Relaxed structures from a DFT study of CH3Br adsorbed on Si-terminated tetragonal MoSi2(112)

They can include metastable forms and reference structures, such as a clean host or a free molecule. Learned potentials proposed many of the starting structures, and made any amorphous part.

A slab (BrCH3Mo24Si60), relaxed in rev-vdW-DF2 with the first 48 atoms held:
89
Lattice="12.8556 0 0 -3.222 9.6417 0 0 0 25" pbc="T T F"
Si 3.178 3.18 6
Si 9.606 3.18 6
Si -0.039 6.394 6
Si 6.389 6.394 6
Si 3.172 9.608 6
Si 9.6 9.608 6
Si 5.609 2.397 6.673
Si 12.036 2.397 6.673
Si 2.392 5.611 6.673
Si 8.82 5.611 6.673
Si -0.825 8.825 6.673
Si 5.603 8.825 6.673
Mo 1.581 1.583 7.321
Mo 8.009 1.583 7.321
Mo 4.793 4.797 7.321
Mo 11.22 4.797 7.321
Mo 1.576 8.011 7.321
Mo 8.004 8.011 7.321
Si 3.982 0.769 7.968
Si 10.41 0.769 7.968
Si 0.765 3.983 7.968
Si 7.193 3.983 7.968
Si 3.977 7.197 7.968
Si 10.404 7.197 7.968
Si 3.196 3.199 8.641
Si 9.624 3.199 8.641
Si -0.02 6.413 8.641
Si 6.407 6.413 8.641
Si 3.191 9.627 8.641
Si 9.619 9.627 8.641
Mo 5.597 2.385 9.289
Mo 12.024 2.385 9.289
Mo 2.38 5.599 9.289
Mo 8.808 5.599 9.289
Mo -0.836 8.813 9.289
Mo 5.591 8.813 9.289
Si 1.57 1.571 9.937
Si 7.997 1.571 9.937
Si 4.781 4.785 9.937
Si 11.209 4.785 9.937
Si 1.564 7.999 9.937
Si 7.992 7.999 9.937
Si 4 0.787 10.609
Si 10.428 0.787 10.609
Si 0.784 4.001 10.609
Si 7.212 4.001 10.609
Si 3.995 7.215 10.609
Si 10.423 7.215 10.609
Mo 3.189 3.189 11.261
Mo 9.615 3.189 11.261
Mo -0.029 6.403 11.262
Mo 6.402 6.404 11.273
Mo 3.183 9.618 11.264
Mo 9.611 9.614 11.261
Si 12.039 2.405 11.85
Si 2.388 5.616 11.85
Si 5.597 8.841 11.824
Si 5.609 2.401 11.855
Si 8.821 5.612 11.854
Si -0.825 8.831 11.851
Si 1.591 1.568 12.733
Si 8.017 1.571 12.737
Si 4.8 4.78 12.723
Si 11.232 4.784 12.728
Si 1.584 7.997 12.73
Si 8.027 7.999 12.713
Mo 4.024 0.808 13.168
Mo 10.455 0.808 13.166
Mo 0.808 4.021 13.172
Mo 7.236 4.02 13.174
Mo -2.41 7.236 13.169
Mo 4.015 7.234 13.163
Si 3.223 3.15 13.859
Si 9.652 3.149 13.852
Si 6.422 6.346 13.87
Si 0.004 6.364 13.86
Si 3.217 9.572 13.864
Si 9.645 9.576 13.86
Si -0.601 2.295 14.326
Si 5.816 2.3 14.34
Si 2.618 5.515 14.323
Si 9.043 5.51 14.334
Si -0.606 8.728 14.33
Si 5.856 8.692 14.283
H 9.842 1.338 16.583
H 8.053 1.55 16.746
Br 5.51 8.806 17.143
C 8.956 1.116 17.186
H 9.082 1.393 18.236

A slab (BrCH3Mo24Si60), relaxed in rev-vdW-DF2 with the first 48 atoms held:
89
Lattice="12.8556 0 0 -3.222 9.6417 0 0 0 25" pbc="T T F"
Si 3.178 3.18 6
Si 9.606 3.18 6
Si -0.039 6.394 6
Si 6.389 6.394 6
Si 3.172 9.608 6
Si 9.6 9.608 6
Si 5.609 2.397 6.673
Si 12.036 2.397 6.673
Si 2.392 5.611 6.673
Si 8.82 5.611 6.673
Si -0.825 8.825 6.673
Si 5.603 8.825 6.673
Mo 1.581 1.583 7.321
Mo 8.009 1.583 7.321
Mo 4.793 4.797 7.321
Mo 11.22 4.797 7.321
Mo 1.576 8.011 7.321
Mo 8.004 8.011 7.321
Si 3.982 0.769 7.968
Si 10.41 0.769 7.968
Si 0.765 3.983 7.968
Si 7.193 3.983 7.968
Si 3.977 7.197 7.968
Si 10.404 7.197 7.968
Si 3.196 3.199 8.641
Si 9.624 3.199 8.641
Si -0.02 6.413 8.641
Si 6.407 6.413 8.641
Si 3.191 9.627 8.641
Si 9.619 9.627 8.641
Mo 5.597 2.385 9.289
Mo 12.024 2.385 9.289
Mo 2.38 5.599 9.289
Mo 8.808 5.599 9.289
Mo -0.836 8.813 9.289
Mo 5.591 8.813 9.289
Si 1.57 1.571 9.937
Si 7.997 1.571 9.937
Si 4.781 4.785 9.937
Si 11.209 4.785 9.937
Si 1.564 7.999 9.937
Si 7.992 7.999 9.937
Si 4 0.787 10.609
Si 10.428 0.787 10.609
Si 0.784 4.001 10.609
Si 7.212 4.001 10.609
Si 3.995 7.215 10.609
Si 10.423 7.215 10.609
Mo 3.191 3.19 11.273
Mo 9.616 3.189 11.262
Mo -0.028 6.404 11.265
Mo 6.4 6.401 11.261
Mo 3.182 9.617 11.261
Mo 9.611 9.617 11.261
Si 12.032 2.402 11.85
Si 2.385 5.627 11.824
Si 5.606 8.833 11.85
Si 5.61 2.398 11.854
Si 8.819 5.617 11.851
Si -0.825 8.829 11.855
Si 1.589 1.566 12.722
Si 8.021 1.57 12.728
Si 4.816 4.785 12.713
Si 11.229 4.784 12.73
Si 1.584 7.999 12.737
Si 8.014 7.996 12.732
Mo 4.025 0.806 13.174
Mo 10.453 0.808 13.172
Mo 0.804 4.02 13.163
Mo 7.234 4.022 13.169
Mo -2.408 7.236 13.168
Mo 4.021 7.236 13.167
Si 3.211 3.132 13.87
Si 9.649 3.149 13.86
Si 0.006 6.357 13.864
Si 6.434 6.361 13.86
Si 3.219 9.577 13.852
Si 9.645 9.577 13.859
Si -0.591 2.3 14.323
Si 5.832 2.296 14.334
Si 2.647 5.476 14.282
Si 9.039 5.513 14.33
Si -0.614 8.725 14.34
Si 5.824 8.721 14.325
H 3.349 7.76 16.499
H 1.598 7.969 16.903
Br 2.316 5.573 17.14
C 2.548 7.523 17.209
H 2.814 7.772 18.239

A slab (BrCH3Mo24Si60), relaxed in rev-vdW-DF2 with the first 48 atoms held:
89
Lattice="12.8556 0 0 -3.222 9.6417 0 0 0 25" pbc="T T F"
Si 3.178 3.18 6
Si 9.606 3.18 6
Si -0.039 6.394 6
Si 6.389 6.394 6
Si 3.172 9.608 6
Si 9.6 9.608 6
Si 5.609 2.397 6.673
Si 12.036 2.397 6.673
Si 2.392 5.611 6.673
Si 8.82 5.611 6.673
Si -0.825 8.825 6.673
Si 5.603 8.825 6.673
Mo 1.581 1.583 7.321
Mo 8.009 1.583 7.321
Mo 4.793 4.797 7.321
Mo 11.22 4.797 7.321
Mo 1.576 8.011 7.321
Mo 8.004 8.011 7.321
Si 3.982 0.769 7.968
Si 10.41 0.769 7.968
Si 0.765 3.983 7.968
Si 7.193 3.983 7.968
Si 3.977 7.197 7.968
Si 10.404 7.197 7.968
Si 3.196 3.199 8.641
Si 9.624 3.199 8.641
Si -0.02 6.413 8.641
Si 6.407 6.413 8.641
Si 3.191 9.627 8.641
Si 9.619 9.627 8.641
Mo 5.597 2.385 9.289
Mo 12.024 2.385 9.289
Mo 2.38 5.599 9.289
Mo 8.808 5.599 9.289
Mo -0.836 8.813 9.289
Mo 5.591 8.813 9.289
Si 1.57 1.571 9.937
Si 7.997 1.571 9.937
Si 4.781 4.785 9.937
Si 11.209 4.785 9.937
Si 1.564 7.999 9.937
Si 7.992 7.999 9.937
Si 4 0.787 10.609
Si 10.428 0.787 10.609
Si 0.784 4.001 10.609
Si 7.212 4.001 10.609
Si 3.995 7.215 10.609
Si 10.423 7.215 10.609
Mo 3.19 3.19 11.272
Mo 9.616 3.189 11.262
Mo -0.029 6.403 11.264
Mo 6.4 6.401 11.261
Mo 3.182 9.617 11.263
Mo 9.611 9.617 11.261
Si 12.032 2.403 11.848
Si 2.386 5.626 11.823
Si 5.606 8.833 11.847
Si 5.61 2.399 11.852
Si 8.819 5.617 11.852
Si -0.825 8.83 11.854
Si 1.59 1.567 12.723
Si 8.019 1.569 12.729
Si 4.815 4.786 12.715
Si 11.227 4.783 12.731
Si 1.585 7.998 12.738
Si 8.012 7.996 12.733
Mo 4.025 0.806 13.173
Mo 10.451 0.807 13.172
Mo 0.805 4.022 13.169
Mo 7.234 4.022 13.169
Mo -2.409 7.236 13.168
Mo 4.022 7.234 13.165
Si 3.216 3.136 13.868
Si 9.647 3.152 13.86
Si 0.005 6.363 13.857
Si 6.433 6.365 13.86
Si 3.215 9.573 13.862
Si 9.645 9.575 13.858
Si -0.595 2.292 14.318
Si 5.831 2.296 14.33
Si 2.638 5.488 14.283
Si 9.03 5.519 14.334
Si -0.609 8.725 14.337
Si 5.807 8.73 14.322
H 0.325 4.228 16.497
Br 2.315 5.611 17.123
C 0.72 4.513 17.48
H 0.022 5.142 18.039
H 1.051 3.645 18.054

A slab (BrCH3Mo24Si60), relaxed in rev-vdW-DF2 with the first 48 atoms held:
89
Lattice="12.8556 0 0 -3.222 9.6417 0 0 0 25" pbc="T T F"
Si 3.178 3.18 6
Si 9.606 3.18 6
Si -0.039 6.394 6
Si 6.389 6.394 6
Si 3.172 9.608 6
Si 9.6 9.608 6
Si 5.609 2.397 6.673
Si 12.036 2.397 6.673
Si 2.392 5.611 6.673
Si 8.82 5.611 6.673
Si -0.825 8.825 6.673
Si 5.603 8.825 6.673
Mo 1.581 1.583 7.321
Mo 8.009 1.583 7.321
Mo 4.793 4.797 7.321
Mo 11.22 4.797 7.321
Mo 1.576 8.011 7.321
Mo 8.004 8.011 7.321
Si 3.982 0.769 7.968
Si 10.41 0.769 7.968
Si 0.765 3.983 7.968
Si 7.193 3.983 7.968
Si 3.977 7.197 7.968
Si 10.404 7.197 7.968
Si 3.196 3.199 8.641
Si 9.624 3.199 8.641
Si -0.02 6.413 8.641
Si 6.407 6.413 8.641
Si 3.191 9.627 8.641
Si 9.619 9.627 8.641
Mo 5.597 2.385 9.289
Mo 12.024 2.385 9.289
Mo 2.38 5.599 9.289
Mo 8.808 5.599 9.289
Mo -0.836 8.813 9.289
Mo 5.591 8.813 9.289
Si 1.57 1.571 9.937
Si 7.997 1.571 9.937
Si 4.781 4.785 9.937
Si 11.209 4.785 9.937
Si 1.564 7.999 9.937
Si 7.992 7.999 9.937
Si 4 0.787 10.609
Si 10.428 0.787 10.609
Si 0.784 4.001 10.609
Si 7.212 4.001 10.609
Si 3.995 7.215 10.609
Si 10.423 7.215 10.609
Mo 3.187 3.189 11.262
Mo 9.617 3.19 11.262
Mo -0.026 6.404 11.268
Mo 6.399 6.403 11.262
Mo 3.184 9.615 11.259
Mo 9.611 9.618 11.267
Si 8.815 5.617 11.849
Si -0.828 8.837 11.823
Si 5.612 2.405 11.851
Si 12.036 2.402 11.852
Si 2.394 5.613 11.855
Si 5.602 8.83 11.853
Si 1.591 1.572 12.734
Si 8.019 1.57 12.732
Si 4.801 4.783 12.731
Si 11.229 4.782 12.722
Si 1.597 8 12.719
Si 8.011 7.997 12.73
Mo 4.027 0.807 13.167
Mo 10.453 0.808 13.168
Mo 0.808 4.021 13.172
Mo 7.235 4.021 13.172
Mo -2.411 7.234 13.165
Mo 4.017 7.236 13.17
Si 3.22 3.148 13.859
Si 9.651 3.147 13.861
Si -0.005 6.354 13.862
Si 6.432 6.364 13.859
Si 3.221 9.583 13.851
Si 9.643 9.574 13.868
Si -0.604 2.299 14.331
Si 5.812 2.307 14.33
Si 2.607 5.513 14.339
Si 9.052 5.508 14.322
Si -0.598 8.71 14.284
Si 5.821 8.727 14.333
H 4.723 0.142 16.719
H 1.843 8.006 16.68
Br -0.581 8.462 17.162
C 1.351 8.822 17.219
H 1.633 8.852 18.274

A slab (BrCH3Mo24Si60), relaxed in rev-vdW-DF2 with the first 48 atoms held:
89
Lattice="12.8556 0 0 -3.222 9.6417 0 0 0 25" pbc="T T F"
Si 3.178 3.18 6
Si 9.606 3.18 6
Si -0.039 6.394 6
Si 6.389 6.394 6
Si 3.172 9.608 6
Si 9.6 9.608 6
Si 5.609 2.397 6.673
Si 12.036 2.397 6.673
Si 2.392 5.611 6.673
Si 8.82 5.611 6.673
Si -0.825 8.825 6.673
Si 5.603 8.825 6.673
Mo 1.581 1.583 7.321
Mo 8.009 1.583 7.321
Mo 4.793 4.797 7.321
Mo 11.22 4.797 7.321
Mo 1.576 8.011 7.321
Mo 8.004 8.011 7.321
Si 3.982 0.769 7.968
Si 10.41 0.769 7.968
Si 0.765 3.983 7.968
Si 7.193 3.983 7.968
Si 3.977 7.197 7.968
Si 10.404 7.197 7.968
Si 3.196 3.199 8.641
Si 9.624 3.199 8.641
Si -0.02 6.413 8.641
Si 6.407 6.413 8.641
Si 3.191 9.627 8.641
Si 9.619 9.627 8.641
Mo 5.597 2.385 9.289
Mo 12.024 2.385 9.289
Mo 2.38 5.599 9.289
Mo 8.808 5.599 9.289
Mo -0.836 8.813 9.289
Mo 5.591 8.813 9.289
Si 1.57 1.571 9.937
Si 7.997 1.571 9.937
Si 4.781 4.785 9.937
Si 11.209 4.785 9.937
Si 1.564 7.999 9.937
Si 7.992 7.999 9.937
Si 4 0.787 10.609
Si 10.428 0.787 10.609
Si 0.784 4.001 10.609
Si 7.212 4.001 10.609
Si 3.995 7.215 10.609
Si 10.423 7.215 10.609
Mo 3.187 3.189 11.262
Mo 9.616 3.19 11.262
Mo -0.026 6.403 11.267
Mo 6.4 6.403 11.262
Mo 3.184 9.615 11.262
Mo 9.611 9.617 11.265
Si 5.611 2.405 11.847
Si 8.817 5.617 11.85
Si -0.83 8.839 11.825
Si 12.036 2.402 11.854
Si 2.394 5.613 11.854
Si 5.603 8.831 11.852
Si 1.591 1.57 12.734
Si 8.019 1.569 12.733
Si 4.803 4.782 12.729
Si 11.228 4.781 12.725
Si 1.599 8 12.716
Si 8.012 7.998 12.731
Mo 4.027 0.806 13.166
Mo 10.452 0.808 13.168
Mo 0.81 4.019 13.173
Mo 7.234 4.021 13.172
Mo -2.41 7.235 13.168
Mo 4.018 7.235 13.169
Si 0.005 6.349 13.849
Si 3.222 3.141 13.86
Si 9.651 3.148 13.861
Si 6.431 6.366 13.859
Si 3.217 9.577 13.862
Si 9.645 9.571 13.867
Si -0.596 2.29 14.335
Si 5.82 2.298 14.322
Si 2.627 5.499 14.335
Si 9.037 5.513 14.322
Si -0.566 8.69 14.289
Si 5.814 8.734 14.331
H -1.942 6.383 16.562
H -0.315 5.911 17.212
Br -0.593 8.411 17.157
C -1.194 6.547 17.347
H -1.621 6.457 18.349
